Relaxed structures from a DFT study of an adlayer of NH on Si-terminated TaSi2(10-12)

They can include metastable forms and reference structures, such as a clean host or a free molecule. Learned potentials proposed many of the starting structures, and made any amorphous part.

A slab (HNSi60Ta27), relaxed in rev-vdW-DF2 with the first 45 atoms held:
89
Lattice="14.3049 0 0 -4.6427 10.6756 0 0 0 25" pbc="T T F"
Si 10.787 1.638 6
Si 6.519 2.264 6.038
Si -0.298 5.197 6
Si 9.74 5.822 6.038
Si 2.923 8.755 6
Si -1.344 9.381 6.038
Si 13.721 0.529 6.488
Si 2.636 4.087 6.488
Si 5.857 7.646 6.488
Ta 8.317 0.564 6.88
Si 4.068 1.101 6.86
Ta 11.538 4.123 6.88
Si 7.289 4.66 6.86
Ta 0.454 7.681 6.88
Si 10.509 8.218 6.86
Ta 0.257 3.004 7.31
Ta 3.478 6.563 7.31
Ta 6.698 10.121 7.31
Ta 1.67 0.107 7.74
Ta 4.891 3.665 7.74
Ta 8.112 7.224 7.74
Si 9.069 3.049 7.759
Si -2.015 6.607 7.759
Si 1.205 10.166 7.759
Si 12.182 1.921 8.132
Si 1.098 5.48 8.132
Si 4.319 9.038 8.132
Si 6.761 2.045 8.581
Si 2.493 2.671 8.62
Si 9.981 5.604 8.581
Si 5.714 6.229 8.62
Si -1.103 9.162 8.581
Si 8.935 9.788 8.62
Si 9.695 0.936 9.069
Si -1.389 4.494 9.069
Si 1.831 8.053 9.069
Si 0.042 1.508 9.442
Si 3.263 5.067 9.442
Si 6.483 8.625 9.442
Ta 4.291 0.971 9.461
Ta 7.512 4.53 9.461
Ta 10.733 8.088 9.461
Ta 10.536 3.411 9.891
Ta -0.548 6.97 9.891
Ta 2.672 10.528 9.891
Ta 11.949 0.514 10.297
Si 5.058 3.439 10.336
Ta 0.867 4.072 10.329
Si 8.271 7 10.311
Ta 4.086 7.626 10.301
Si -2.824 10.556 10.311
Si 8.186 2.317 10.687
Si 11.4 5.888 10.702
Si 0.32 9.44 10.691
Si 2.741 2.442 11.168
Si 12.783 3.085 11.174
Si 5.963 6.036 11.232
Si 1.701 6.634 11.178
Si 4.907 10.194 11.165
Si 9.141 9.574 11.251
Si 5.654 1.332 11.687
Si 8.867 4.918 11.72
Si -2.221 8.469 11.719
Ta 0.27 1.397 12.022
Ta 3.542 4.95 12.041
Ta 6.732 8.535 12.021
Si 10.4 1.93 12.209
Si -0.691 5.494 12.188
Si 2.536 9.041 12.218
Ta 3.33 0.205 12.376
Ta 6.523 3.803 12.44
Ta 9.757 7.348 12.388
Ta 7.904 0.935 12.841
Ta 11.136 4.477 12.845
Ta 0.057 8.023 12.823
Si 12.195 0.295 12.931
Si 4.351 7.401 12.94
Si 1.248 3.738 13.024
Si -3.728 9.773 13.243
Si 7.392 6.236 13.261
Si 3.438 2.546 13.491
Si 12.818 2.691 13.577
Si 8.866 3.326 13.624
N 4.708 3.833 13.618
Si 1.601 6.133 13.587
Si -2.215 6.87 13.62
Si 4.933 9.803 13.572
Si 1.012 10.418 13.623
H 4.763 4.31 14.524

A slab (HNSi60Ta27), relaxed in rev-vdW-DF2 with the first 45 atoms held:
89
Lattice="14.3049 0 0 -4.6427 10.6756 0 0 0 25" pbc="T T F"
Si 10.787 1.638 6
Si 6.519 2.264 6.038
Si -0.298 5.197 6
Si 9.74 5.822 6.038
Si 2.923 8.755 6
Si -1.344 9.381 6.038
Si 13.721 0.529 6.488
Si 2.636 4.087 6.488
Si 5.857 7.646 6.488
Ta 8.317 0.564 6.88
Si 4.068 1.101 6.86
Ta 11.538 4.123 6.88
Si 7.289 4.66 6.86
Ta 0.454 7.681 6.88
Si 10.509 8.218 6.86
Ta 0.257 3.004 7.31
Ta 3.478 6.563 7.31
Ta 6.698 10.121 7.31
Ta 1.67 0.107 7.74
Ta 4.891 3.665 7.74
Ta 8.112 7.224 7.74
Si 9.069 3.049 7.759
Si -2.015 6.607 7.759
Si 1.205 10.166 7.759
Si 12.182 1.921 8.132
Si 1.098 5.48 8.132
Si 4.319 9.038 8.132
Si 6.761 2.045 8.581
Si 2.493 2.671 8.62
Si 9.981 5.604 8.581
Si 5.714 6.229 8.62
Si -1.103 9.162 8.581
Si 8.935 9.788 8.62
Si 9.695 0.936 9.069
Si -1.389 4.494 9.069
Si 1.831 8.053 9.069
Si 0.042 1.508 9.442
Si 3.263 5.067 9.442
Si 6.483 8.625 9.442
Ta 4.291 0.971 9.461
Ta 7.512 4.53 9.461
Ta 10.733 8.088 9.461
Ta 10.536 3.411 9.891
Ta -0.548 6.97 9.891
Ta 2.672 10.528 9.891
Ta 11.949 0.517 10.3
Si 5.044 3.441 10.311
Ta 0.862 4.059 10.306
Si 8.272 7.004 10.309
Ta 4.088 7.64 10.304
Si -2.826 10.568 10.32
Si 8.177 2.324 10.696
Si 11.39 5.878 10.688
Si 0.32 9.439 10.692
Si 2.717 2.451 11.247
Si 12.761 3.073 11.197
Si 1.695 6.638 11.165
Si 4.917 10.205 11.165
Si 5.925 6.019 11.251
Si 9.137 9.588 11.273
Si 5.642 1.364 11.718
Si 8.86 4.92 11.715
Si -2.226 8.485 11.707
Ta 0.272 1.411 11.999
Ta 3.513 4.966 12.035
Ta 6.723 8.532 12.033
Si 10.36 1.928 12.178
Si -0.749 5.539 12.194
Si 2.541 9.07 12.2
Ta 3.339 0.217 12.39
Ta 6.541 3.786 12.39
Ta 9.768 7.347 12.385
Ta 7.902 0.925 12.842
Ta 11.123 4.489 12.843
Ta 0.042 8.06 12.844
Si 1.164 4.176 12.911
Si 4.354 7.466 12.931
Si 12.18 0.39 12.965
Si 7.364 6.228 13.239
Si -3.705 9.784 13.25
Si 4.16 2.659 13.257
Si 8.865 3.319 13.632
Si 1.976 6.556 13.598
Si 5.018 9.906 13.586
Si 1.002 10.445 13.632
Si 12.819 2.72 13.673
Si -2.226 6.908 13.651
N 0.379 2.81 13.789
H 0.828 2.469 14.646

A slab (H3N3Si60Ta27), relaxed in rev-vdW-DF2 with the first 45 atoms held:
93
Lattice="14.3049 0 0 -4.6427 10.6756 0 0 0 25" pbc="T T F"
Si 10.787 1.638 6
Si 6.519 2.264 6.038
Si -0.298 5.197 6
Si 9.74 5.822 6.038
Si 2.923 8.755 6
Si -1.344 9.381 6.038
Si 13.721 0.529 6.488
Si 2.636 4.087 6.488
Si 5.857 7.646 6.488
Ta 8.317 0.564 6.88
Si 4.068 1.101 6.86
Ta 11.538 4.123 6.88
Si 7.289 4.66 6.86
Ta 0.454 7.681 6.88
Si 10.509 8.218 6.86
Ta 0.257 3.004 7.31
Ta 3.478 6.563 7.31
Ta 6.698 10.121 7.31
Ta 1.67 0.107 7.74
Ta 4.891 3.665 7.74
Ta 8.112 7.224 7.74
Si 9.069 3.049 7.759
Si -2.015 6.607 7.759
Si 1.205 10.166 7.759
Si 12.182 1.921 8.132
Si 1.098 5.48 8.132
Si 4.319 9.038 8.132
Si 6.761 2.045 8.581
Si 2.493 2.671 8.62
Si 9.981 5.604 8.581
Si 5.714 6.229 8.62
Si -1.103 9.162 8.581
Si 8.935 9.788 8.62
Si 9.695 0.936 9.069
Si -1.389 4.494 9.069
Si 1.831 8.053 9.069
Si 0.042 1.508 9.442
Si 3.263 5.067 9.442
Si 6.483 8.625 9.442
Ta 4.291 0.971 9.461
Ta 7.512 4.53 9.461
Ta 10.733 8.088 9.461
Ta 10.536 3.411 9.891
Ta -0.548 6.97 9.891
Ta 2.672 10.528 9.891
Ta 11.95 0.508 10.335
Si 5.053 3.434 10.332
Ta 0.866 4.066 10.335
Si 8.274 6.992 10.332
Ta 4.086 7.625 10.335
Si -2.81 10.551 10.332
Si 8.189 2.318 10.686
Si 11.409 5.877 10.686
Si 0.325 9.435 10.686
Si 2.766 2.457 11.156
Si 12.785 3.088 11.192
Si 5.987 6.016 11.156
Si 1.701 6.647 11.192
Si 9.208 9.574 11.156
Si 4.922 10.205 11.192
Si 5.636 1.33 11.704
Si 8.857 4.889 11.704
Si -2.228 8.447 11.704
Ta 0.302 1.386 12.027
Ta 3.522 4.945 12.027
Ta 6.743 8.504 12.027
Si 10.377 1.937 12.18
Si -0.707 5.495 12.18
Si 2.514 9.054 12.18
Ta 3.312 0.212 12.423
Ta 6.533 3.77 12.423
Ta 9.753 7.329 12.423
Ta 7.906 0.925 12.835
Ta 11.127 4.484 12.835
Ta 0.042 8.042 12.835
Si 12.339 0.185 13.037
Si 1.255 3.743 13.037
Si 4.476 7.302 13.037
Si 3.459 2.581 13.491
Si 6.68 6.139 13.491
Si 9.901 9.698 13.491
N 1.483 0.289 13.603
Si 12.684 2.581 13.59
Si 8.883 3.3 13.628
N 4.704 3.847 13.603
Si 1.6 6.139 13.59
Si -2.201 6.859 13.628
N 7.925 7.406 13.603
Si 4.821 9.698 13.59
Si 1.02 10.417 13.628
H 1.536 0.782 14.498
H 4.757 4.34 14.498
H 7.978 7.899 14.498

A slab (H3N3Si60Ta27), relaxed in rev-vdW-DF2 with the first 45 atoms held:
93
Lattice="14.3049 0 0 -4.6427 10.6756 0 0 0 25" pbc="T T F"
Si 10.787 1.638 6
Si 6.519 2.264 6.038
Si -0.298 5.197 6
Si 9.74 5.822 6.038
Si 2.923 8.755 6
Si -1.344 9.381 6.038
Si 13.721 0.529 6.488
Si 2.636 4.087 6.488
Si 5.857 7.646 6.488
Ta 8.317 0.564 6.88
Si 4.068 1.101 6.86
Ta 11.538 4.123 6.88
Si 7.289 4.66 6.86
Ta 0.454 7.681 6.88
Si 10.509 8.218 6.86
Ta 0.257 3.004 7.31
Ta 3.478 6.563 7.31
Ta 6.698 10.121 7.31
Ta 1.67 0.107 7.74
Ta 4.891 3.665 7.74
Ta 8.112 7.224 7.74
Si 9.069 3.049 7.759
Si -2.015 6.607 7.759
Si 1.205 10.166 7.759
Si 12.182 1.921 8.132
Si 1.098 5.48 8.132
Si 4.319 9.038 8.132
Si 6.761 2.045 8.581
Si 2.493 2.671 8.62
Si 9.981 5.604 8.581
Si 5.714 6.229 8.62
Si -1.103 9.162 8.581
Si 8.935 9.788 8.62
Si 9.695 0.936 9.069
Si -1.389 4.494 9.069
Si 1.831 8.053 9.069
Si 0.042 1.508 9.442
Si 3.263 5.067 9.442
Si 6.483 8.625 9.442
Ta 4.291 0.971 9.461
Ta 7.512 4.53 9.461
Ta 10.733 8.088 9.461
Ta 10.536 3.411 9.891
Ta -0.548 6.97 9.891
Ta 2.672 10.528 9.891
Ta 11.954 0.511 10.302
Si 5.048 3.432 10.331
Ta 0.858 4.081 10.341
Si 8.28 6.998 10.335
Ta 4.085 7.623 10.34
Si -2.834 10.567 10.316
Si 8.187 2.312 10.678
Si 11.408 5.886 10.723
Si 0.335 9.44 10.692
Si 2.727 2.441 11.169
Si 12.775 3.085 11.185
Si 5.996 6.021 11.165
Si 1.706 6.631 11.18
Si 9.204 9.584 11.23
Si 4.919 10.188 11.177
Si -2.171 8.452 11.612
Si 5.659 1.323 11.677
Si 8.851 4.875 11.676
Ta 0.252 1.39 12.022
Ta 3.531 4.933 12.038
Ta 6.776 8.519 12.03
Si 10.39 1.935 12.215
Si -0.718 5.531 12.182
Si 2.522 9.047 12.187
Ta 3.34 0.199 12.363
Ta 6.527 3.76 12.427
Ta 9.753 7.352 12.45
Ta 7.911 0.923 12.823
Ta 0.065 8.033 12.835
Si 12.164 0.322 12.946
Ta 11.082 4.542 12.887
Si 1.234 3.738 13.017
Si 4.48 7.301 13.049
Si -3.628 9.818 13.285
Si 3.388 2.515 13.504
Si 6.692 6.157 13.505
Si 12.789 2.706 13.601
Si 8.873 3.286 13.647
N 4.674 3.785 13.592
Si 1.667 6.173 13.579
N 7.946 7.439 13.638
Si 4.831 9.695 13.59
Si 1.02 10.434 13.616
Si -2.296 7.67 13.899
N 10.876 6.297 14.111
H 4.738 4.262 14.497
H 7.984 7.925 14.54
H 10.387 6.232 15.011

A slab (H3N3Si60Ta27), relaxed in rev-vdW-DF2 with the first 45 atoms held:
93
Lattice="14.3049 0 0 -4.6427 10.6756 0 0 0 25" pbc="T T F"
Si 10.787 1.638 6
Si 6.519 2.264 6.038
Si -0.298 5.197 6
Si 9.74 5.822 6.038
Si 2.923 8.755 6
Si -1.344 9.381 6.038
Si 13.721 0.529 6.488
Si 2.636 4.087 6.488
Si 5.857 7.646 6.488
Ta 8.317 0.564 6.88
Si 4.068 1.101 6.86
Ta 11.538 4.123 6.88
Si 7.289 4.66 6.86
Ta 0.454 7.681 6.88
Si 10.509 8.218 6.86
Ta 0.257 3.004 7.31
Ta 3.478 6.563 7.31
Ta 6.698 10.121 7.31
Ta 1.67 0.107 7.74
Ta 4.891 3.665 7.74
Ta 8.112 7.224 7.74
Si 9.069 3.049 7.759
Si -2.015 6.607 7.759
Si 1.205 10.166 7.759
Si 12.182 1.921 8.132
Si 1.098 5.48 8.132
Si 4.319 9.038 8.132
Si 6.761 2.045 8.581
Si 2.493 2.671 8.62
Si 9.981 5.604 8.581
Si 5.714 6.229 8.62
Si -1.103 9.162 8.581
Si 8.935 9.788 8.62
Si 9.695 0.936 9.069
Si -1.389 4.494 9.069
Si 1.831 8.053 9.069
Si 0.042 1.508 9.442
Si 3.263 5.067 9.442
Si 6.483 8.625 9.442
Ta 4.291 0.971 9.461
Ta 7.512 4.53 9.461
Ta 10.733 8.088 9.461
Ta 10.536 3.411 9.891
Ta -0.548 6.97 9.891
Ta 2.672 10.528 9.891
Ta 11.951 0.507 10.329
Si 5.043 3.439 10.307
Ta 0.862 4.072 10.303
Si 8.274 6.992 10.336
Ta 4.088 7.629 10.325
Si -2.81 10.569 10.338
Si 8.18 2.318 10.686
Si 11.403 5.878 10.705
Si 0.332 9.438 10.685
Si 2.742 2.479 11.225
Si 12.775 3.064 11.177
Si 5.957 5.997 11.16
Si 1.696 6.639 11.164
Si 9.215 9.579 11.174
Si 4.936 10.187 11.175
Si 5.641 1.345 11.717
Si 8.857 4.864 11.664
Si -2.21 8.459 11.685
Ta 0.317 1.41 12.029
Ta 3.493 4.954 12.014
Ta 6.763 8.486 12.036
Si 10.392 1.925 12.206
Si -0.717 5.498 12.188
Si 2.545 9.064 12.175
Ta 3.302 0.252 12.436
Ta 6.54 3.751 12.371
Ta 9.758 7.316 12.465
Ta 7.923 0.899 12.821
Si 1.083 3.908 12.944
Ta 11.078 4.493 12.86
Ta 0.097 8.078 12.853
Si 12.334 0.197 13.026
Si 4.442 7.316 13.016
Si 4.166 2.673 13.258
Si 6.592 6.071 13.499
Si 9.907 9.75 13.521
N 1.504 0.358 13.631
Si 12.684 2.602 13.603
Si 8.843 3.259 13.622
Si 1.826 6.314 13.575
N 7.878 7.335 13.613
Si 4.866 9.717 13.586
Si 1.018 10.458 13.627
Si -2.039 7.044 13.689
N 10.784 6.236 14.145
H 1.56 0.856 14.524
H 7.925 7.81 14.522
H 10.414 6.225 15.097

A slab (H3N3Si60Ta27), relaxed in rev-vdW-DF2 with the first 45 atoms held:
93
Lattice="14.3049 0 0 -4.6427 10.6756 0 0 0 25" pbc="T T F"
Si 10.787 1.638 6
Si 6.519 2.264 6.038
Si -0.298 5.197 6
Si 9.74 5.822 6.038
Si 2.923 8.755 6
Si -1.344 9.381 6.038
Si 13.721 0.529 6.488
Si 2.636 4.087 6.488
Si 5.857 7.646 6.488
Ta 8.317 0.564 6.88
Si 4.068 1.101 6.86
Ta 11.538 4.123 6.88
Si 7.289 4.66 6.86
Ta 0.454 7.681 6.88
Si 10.509 8.218 6.86
Ta 0.257 3.004 7.31
Ta 3.478 6.563 7.31
Ta 6.698 10.121 7.31
Ta 1.67 0.107 7.74
Ta 4.891 3.665 7.74
Ta 8.112 7.224 7.74
Si 9.069 3.049 7.759
Si -2.015 6.607 7.759
Si 1.205 10.166 7.759
Si 12.182 1.921 8.132
Si 1.098 5.48 8.132
Si 4.319 9.038 8.132
Si 6.761 2.045 8.581
Si 2.493 2.671 8.62
Si 9.981 5.604 8.581
Si 5.714 6.229 8.62
Si -1.103 9.162 8.581
Si 8.935 9.788 8.62
Si 9.695 0.936 9.069
Si -1.389 4.494 9.069
Si 1.831 8.053 9.069
Si 0.042 1.508 9.442
Si 3.263 5.067 9.442
Si 6.483 8.625 9.442
Ta 4.291 0.971 9.461
Ta 7.512 4.53 9.461
Ta 10.733 8.088 9.461
Ta 10.536 3.411 9.891
Ta -0.548 6.97 9.891
Ta 2.672 10.528 9.891
Ta 11.952 0.509 10.299
Si 5.042 3.439 10.333
Ta 0.869 4.071 10.321
Si 8.281 6.998 10.333
Ta 4.084 7.626 10.341
Si -2.812 10.555 10.312
Si 8.187 2.323 10.683
Si 11.405 5.869 10.682
Si 0.316 9.444 10.716
Si 2.747 2.435 11.16
Si 12.784 3.076 11.164
Si 5.991 6.024 11.165
Si 1.709 6.626 11.187
Si 9.179 9.59 11.211
Si 4.921 10.199 11.174
Si 5.653 1.321 11.679
Si 8.862 4.906 11.699
Si -2.236 8.444 11.695
Ta 0.283 1.398 12.02
Ta 3.521 4.926 12.032
Ta 6.765 8.522 12.026
Si 10.404 1.936 12.206
Si -0.689 5.494 12.189
Si 2.501 9.054 12.163
Ta 3.321 0.185 12.434
Ta 6.523 3.774 12.432
Ta 9.737 7.361 12.433
Ta 7.956 0.943 12.835
Ta 11.13 4.486 12.843
Ta 0.019 8.01 12.845
Si 12.202 0.315 12.932
Si 1.208 3.76 13
Si 4.478 7.317 13.047
Si -3.731 9.78 13.25
Si 3.367 2.544 13.498
Si 6.703 6.168 13.494
Si 12.851 2.727 13.571
Si 8.887 3.336 13.625
N 4.667 3.795 13.599
Si 1.613 6.154 13.6
Si -2.242 6.847 13.621
N 7.946 7.454 13.633
Si 4.88 9.717 13.584
Si 1.178 10.558 13.688
N -0.32 9.768 14.12
H 4.733 4.277 14.502
H 7.997 7.95 14.527
H -0.694 9.751 15.07

A slab (H6N6Si60Ta27), relaxed in rev-vdW-DF2 with the first 45 atoms held:
99
Lattice="14.3049 0 0 -4.6427 10.6756 0 0 0 25" pbc="T T F"
Si 10.787 1.638 6
Si 6.519 2.264 6.038
Si -0.298 5.197 6
Si 9.74 5.822 6.038
Si 2.923 8.755 6
Si -1.344 9.381 6.038
Si 13.721 0.529 6.488
Si 2.636 4.087 6.488
Si 5.857 7.646 6.488
Ta 8.317 0.564 6.88
Si 4.068 1.101 6.86
Ta 11.538 4.123 6.88
Si 7.289 4.66 6.86
Ta 0.454 7.681 6.88
Si 10.509 8.218 6.86
Ta 0.257 3.004 7.31
Ta 3.478 6.563 7.31
Ta 6.698 10.121 7.31
Ta 1.67 0.107 7.74
Ta 4.891 3.665 7.74
Ta 8.112 7.224 7.74
Si 9.069 3.049 7.759
Si -2.015 6.607 7.759
Si 1.205 10.166 7.759
Si 12.182 1.921 8.132
Si 1.098 5.48 8.132
Si 4.319 9.038 8.132
Si 6.761 2.045 8.581
Si 2.493 2.671 8.62
Si 9.981 5.604 8.581
Si 5.714 6.229 8.62
Si -1.103 9.162 8.581
Si 8.935 9.788 8.62
Si 9.695 0.936 9.069
Si -1.389 4.494 9.069
Si 1.831 8.053 9.069
Si 0.042 1.508 9.442
Si 3.263 5.067 9.442
Si 6.483 8.625 9.442
Ta 4.291 0.971 9.461
Ta 7.512 4.53 9.461
Ta 10.733 8.088 9.461
Ta 10.536 3.411 9.891
Ta -0.548 6.97 9.891
Ta 2.672 10.528 9.891
Ta 11.941 0.512 10.328
Si 5.015 3.458 10.306
Ta 0.868 4.074 10.329
Si 8.27 7.01 10.324
Ta 4.079 7.639 10.339
Si -2.834 10.572 10.312
Si 8.194 2.311 10.663
Si 11.4 5.874 10.708
Si 0.317 9.452 10.704
Si 2.751 2.465 11.23
Si 12.78 3.085 11.212
Si 1.685 6.663 11.224
Si 9.187 9.589 11.235
Si 4.906 10.211 11.216
Si 5.939 6.019 11.26
Si 5.698 1.368 11.581
Si 8.88 4.885 11.648
Si -2.224 8.491 11.675
Ta 0.31 1.397 12.014
Ta 3.494 4.955 12.022
Ta 6.714 8.521 12.037
Si 10.35 1.985 12.159
Si -0.778 5.597 12.203
Si 2.441 9.18 12.206
Ta 3.336 0.229 12.403
Ta 6.573 3.75 12.357
Ta 9.809 7.329 12.423
Si 12.286 0.623 12.919
Ta 7.923 1.025 12.861
Si 1.144 4.241 12.95
Ta 11.104 4.498 12.886
Si 4.36 7.788 12.934
Ta 0.056 8.158 12.887
Si 7.483 6.28 13.22
Si 4.177 2.726 13.315
Si -3.735 9.794 13.294
N 0.409 2.836 13.793
Si 12.856 2.82 13.754
Si 8.749 3.477 13.765
Si 1.736 6.409 13.777
N 3.6 6.411 13.802
Si -2.124 7.121 13.766
Si 4.995 9.996 13.766
N 6.847 9.961 13.811
Si 5.563 0.696 13.909
N -0.165 9.956 14.092
N 7.356 4.794 14.229
N 10.729 6.214 14.152
H 0.855 2.503 14.653
H 4.032 6.08 14.669
H 7.298 9.622 14.667
H -0.702 9.891 14.962
H 6.889 4.737 15.139
H 10.308 6.19 15.081

A slab (H6N6Si60Ta27), relaxed in rev-vdW-DF2 with the first 45 atoms held:
99
Lattice="14.3049 0 0 -4.6427 10.6756 0 0 0 25" pbc="T T F"
Si 10.787 1.638 6
Si 6.519 2.264 6.038
Si -0.298 5.197 6
Si 9.74 5.822 6.038
Si 2.923 8.755 6
Si -1.344 9.381 6.038
Si 13.721 0.529 6.488
Si 2.636 4.087 6.488
Si 5.857 7.646 6.488
Ta 8.317 0.564 6.88
Si 4.068 1.101 6.86
Ta 11.538 4.123 6.88
Si 7.289 4.66 6.86
Ta 0.454 7.681 6.88
Si 10.509 8.218 6.86
Ta 0.257 3.004 7.31
Ta 3.478 6.563 7.31
Ta 6.698 10.121 7.31
Ta 1.67 0.107 7.74
Ta 4.891 3.665 7.74
Ta 8.112 7.224 7.74
Si 9.069 3.049 7.759
Si -2.015 6.607 7.759
Si 1.205 10.166 7.759
Si 12.182 1.921 8.132
Si 1.098 5.48 8.132
Si 4.319 9.038 8.132
Si 6.761 2.045 8.581
Si 2.493 2.671 8.62
Si 9.981 5.604 8.581
Si 5.714 6.229 8.62
Si -1.103 9.162 8.581
Si 8.935 9.788 8.62
Si 9.695 0.936 9.069
Si -1.389 4.494 9.069
Si 1.831 8.053 9.069
Si 0.042 1.508 9.442
Si 3.263 5.067 9.442
Si 6.483 8.625 9.442
Ta 4.291 0.971 9.461
Ta 7.512 4.53 9.461
Ta 10.733 8.088 9.461
Ta 10.536 3.411 9.891
Ta -0.548 6.97 9.891
Ta 2.672 10.528 9.891
Ta 11.955 0.506 10.325
Si 5.054 3.445 10.335
Ta 0.871 4.064 10.325
Si 8.275 7.004 10.335
Ta 4.092 7.623 10.325
Si -2.809 10.562 10.335
Si 8.187 2.314 10.691
Si 11.408 5.873 10.691
Si 0.324 9.431 10.691
Si 2.775 2.464 11.167
Si 12.802 3.075 11.18
Si 5.996 6.022 11.167
Si 1.718 6.634 11.18
Si 9.217 9.581 11.167
Si 4.939 10.193 11.18
Si 5.634 1.317 11.669
Si 8.854 4.875 11.669
Si -2.229 8.434 11.669
Ta 0.327 1.384 12.02
Ta 3.549 4.942 12.02
Ta 6.769 8.501 12.02
Si 10.421 1.932 12.155
Si -0.663 5.49 12.156
Si 2.558 9.049 12.156
Ta 3.315 0.198 12.463
Ta 6.536 3.757 12.464
Ta 9.757 7.315 12.463
Ta 7.929 0.953 12.867
Ta 11.15 4.51 12.868
Ta 0.067 8.068 12.867
Si 12.312 0.232 13.027
Si 1.229 3.791 13.027
Si 4.45 7.348 13.028
Si 3.4 2.613 13.531
Si 6.621 6.172 13.532
Si 9.842 9.73 13.531
N 1.456 0.307 13.623
Si 12.763 2.63 13.602
Si 9.03 3.351 13.613
N 4.677 3.865 13.623
Si 1.68 6.188 13.603
Si -2.054 6.91 13.613
N 7.898 7.424 13.623
Si 4.899 9.745 13.602
Si 1.167 10.467 13.613
N 7.524 2.696 14.176
N 10.745 6.253 14.175
N -0.339 9.812 14.175
H 1.505 0.805 14.518
H 4.726 4.363 14.518
H 7.948 7.922 14.517
H 7.163 2.694 15.13
H 10.385 6.254 15.13
H -0.699 9.812 15.13

A slab (H6N6Si60Ta27), relaxed in rev-vdW-DF2 with the first 45 atoms held:
99
Lattice="14.3049 0 0 -4.6427 10.6756 0 0 0 25" pbc="T T F"
Si 10.787 1.638 6
Si 6.519 2.264 6.038
Si -0.298 5.197 6
Si 9.74 5.822 6.038
Si 2.923 8.755 6
Si -1.344 9.381 6.038
Si 13.721 0.529 6.488
Si 2.636 4.087 6.488
Si 5.857 7.646 6.488
Ta 8.317 0.564 6.88
Si 4.068 1.101 6.86
Ta 11.538 4.123 6.88
Si 7.289 4.66 6.86
Ta 0.454 7.681 6.88
Si 10.509 8.218 6.86
Ta 0.257 3.004 7.31
Ta 3.478 6.563 7.31
Ta 6.698 10.121 7.31
Ta 1.67 0.107 7.74
Ta 4.891 3.665 7.74
Ta 8.112 7.224 7.74
Si 9.069 3.049 7.759
Si -2.015 6.607 7.759
Si 1.205 10.166 7.759
Si 12.182 1.921 8.132
Si 1.098 5.48 8.132
Si 4.319 9.038 8.132
Si 6.761 2.045 8.581
Si 2.493 2.671 8.62
Si 9.981 5.604 8.581
Si 5.714 6.229 8.62
Si -1.103 9.162 8.581
Si 8.935 9.788 8.62
Si 9.695 0.936 9.069
Si -1.389 4.494 9.069
Si 1.831 8.053 9.069
Si 0.042 1.508 9.442
Si 3.263 5.067 9.442
Si 6.483 8.625 9.442
Ta 4.291 0.971 9.461
Ta 7.512 4.53 9.461
Ta 10.733 8.088 9.461
Ta 10.536 3.411 9.891
Ta -0.548 6.97 9.891
Ta 2.672 10.528 9.891
Ta 11.952 0.507 10.329
Si 5.057 3.439 10.328
Ta 0.865 4.069 10.341
Si 8.268 7.003 10.33
Ta 4.087 7.624 10.32
Si -2.817 10.562 10.322
Si 8.185 2.314 10.694
Si 11.401 5.87 10.709
Si 0.321 9.445 10.677
Si 2.77 2.465 11.157
Si 12.798 3.076 11.19
Si 5.991 6.022 11.161
Si 1.716 6.62 11.159
Si 9.212 9.583 11.166
Si 4.93 10.181 11.177
Si 5.633 1.321 11.652
Si 8.84 4.869 11.671
Si -2.198 8.429 11.68
Ta 0.313 1.381 12.017
Ta 3.556 4.938 12.006
Ta 6.762 8.5 12.022
Si 10.401 1.921 12.155
Si -0.702 5.528 12.185
Si 2.519 9.061 12.18
Ta 3.303 0.215 12.405
Ta 6.531 3.751 12.455
Ta 9.734 7.32 12.461
Ta 7.863 0.915 12.85
Ta 11.124 4.478 12.869
Ta 0.09 8.072 12.925
Si 12.318 0.224 13.038
Si 1.257 3.775 13.046
Si 4.442 7.331 13.015
Si 3.423 2.585 13.506
Si 6.612 6.163 13.525
Si 9.84 9.73 13.529
N 1.479 0.284 13.602
Si 12.738 2.605 13.608
Si 9.014 3.318 13.63
N 4.675 3.849 13.62
Si 1.779 6.189 13.571
N 7.877 7.424 13.621
Si 4.849 9.725 13.595
Si 0.981 10.474 13.616
Si -2.16 6.882 13.659
N 7.493 2.663 14.15
N 10.639 6.21 14.162
H 1.536 0.796 14.488
H 4.72 4.338 14.519
H 7.936 7.915 14.519
N -1.071 7.698 14.646
H 7.121 2.648 15.101
H 10.25 6.195 15.106
H -1.238 8.29 15.457
